Relaxed surfaces of Si2Pd9Zn8 (P4/mmm)

Miller indices refer to the conventional cell with roughly a = 2.9 Å, c = 32.4 Å. A slab's termination, or an adsorbate's site, needn't be the most stable one. Unless it was free, the lattice is the bulk crystal's, which may come from another functional.

A (001) slab with Pd2Si4 beyond the crystal's formula (Pd20Si8Zn16), relaxed in r2SCAN:
44
Lattice="2.92 0 0 0 5.8399 0 0 0 50.805" pbc="T T F"
Pd 1.46 4.38 7.703
Si 0 0.289 8.427
Si 0 2.631 8.427
Si 0 0.049 10.778
Si 0 2.871 10.778
Pd 1.46 4.38 12.05
Pd 1.46 1.46 12.191
Zn 0 2.959 13.927
Zn 0 5.801 13.927
Pd 1.46 1.46 15.522
Pd 1.46 4.38 15.572
Zn 0 0.012 17.196
Zn 0 2.908 17.196
Pd 1.46 1.46 18.846
Pd 1.46 4.38 18.839
Zn 0 2.922 20.479
Zn 0 5.838 20.479
Pd 1.46 1.46 22.119
Pd 1.46 4.38 22.119
Zn 0 0.001 23.762
Zn 0 2.919 23.762
Pd 1.46 1.46 25.405
Pd 1.46 4.38 25.4
Zn 0 2.921 27.043
Zn 0 5.839 27.043
Pd 1.46 1.46 28.686
Pd 1.46 4.38 28.686
Zn 0 0.002 30.326
Zn 0 2.918 30.326
Pd 1.46 1.46 31.966
Pd 1.46 4.38 31.959
Zn 0 2.932 33.609
Zn 0 5.828 33.609
Pd 1.46 1.46 35.233
Pd 1.46 4.38 35.283
Zn 0 0.039 36.878
Zn 0 2.881 36.878
Pd 1.46 4.38 38.614
Pd 1.46 1.46 38.755
Si 0 2.969 40.027
Si 0 5.79 40.027
Si 0 3.209 42.378
Si 0 5.551 42.378
Pd 1.46 1.46 43.102

A (001) slab with PdZn2 beyond the crystal's formula (Pd10Si2Zn10), relaxed in r2SCAN:
22
Lattice="2.92 0 0 0 2.92 0 0 0 49.1488" pbc="T T F"
Zn 0 0 7.163
Pd 1.46 1.46 8.712
Zn 0 0 10.406
Pd 1.46 1.46 12.05
Zn 0 0 13.695
Pd 1.46 1.46 15.334
Zn 0 0 16.982
Pd 1.46 1.46 18.633
Zn 0 0 20.252
Pd 1.46 1.46 22.107
Si 0 0 23.418
Si 0 0 25.731
Pd 1.46 1.46 27.042
Zn 0 0 28.897
Pd 1.46 1.46 30.516
Zn 0 0 32.167
Pd 1.46 1.46 33.815
Zn 0 0 35.454
Pd 1.46 1.46 37.098
Zn 0 0 38.743
Pd 1.46 1.46 40.437
Zn 0 0 41.986

A (001) slab with Pd2Si4Zn2 beyond the crystal's formula (Pd20Si8Zn18), relaxed in r2SCAN:
46
Lattice="2.92 0 0 0 5.8399 0 0 0 54.5089" pbc="T T F"
Zn 0 4.396 7.266
Pd 1.46 4.377 9.361
Si 0 0.276 10.289
Si 0 2.637 10.288
Si 0 0.028 12.629
Si 0 2.888 12.628
Pd 1.46 4.378 13.907
Pd 1.46 1.458 14.011
Zn 0 2.943 15.78
Zn 0 5.814 15.78
Pd 1.46 1.459 17.384
Pd 1.46 4.378 17.414
Zn 0 0.005 19.047
Zn 0 2.912 19.047
Pd 1.46 1.459 20.695
Pd 1.46 4.379 20.694
Zn 0 2.919 22.331
Zn 0 5.839 22.331
Pd 1.46 1.459 23.972
Pd 1.46 4.379 23.969
Zn 0 0 25.613
Zn 0 2.92 25.613
Pd 1.46 1.46 27.256
Pd 1.46 4.38 27.253
Zn 0 0 28.896
Zn 0 2.92 28.896
Pd 1.46 1.461 30.54
Pd 1.46 4.38 30.537
Zn 0 0.001 32.178
Zn 0 2.921 32.178
Pd 1.46 1.461 33.815
Pd 1.46 4.381 33.814
Zn 0 2.928 35.462
Zn 0 5.835 35.462
Pd 1.46 1.461 37.095
Pd 1.46 4.381 37.125
Zn 0 0.026 38.729
Zn 0 2.897 38.729
Pd 1.46 4.382 40.498
Pd 1.46 1.462 40.602
Si 0 2.952 41.881
Si 0 5.812 41.88
Si 0 3.203 44.221
Si 0 5.564 44.22
Pd 1.46 1.463 45.148
Zn 0 1.444 47.243
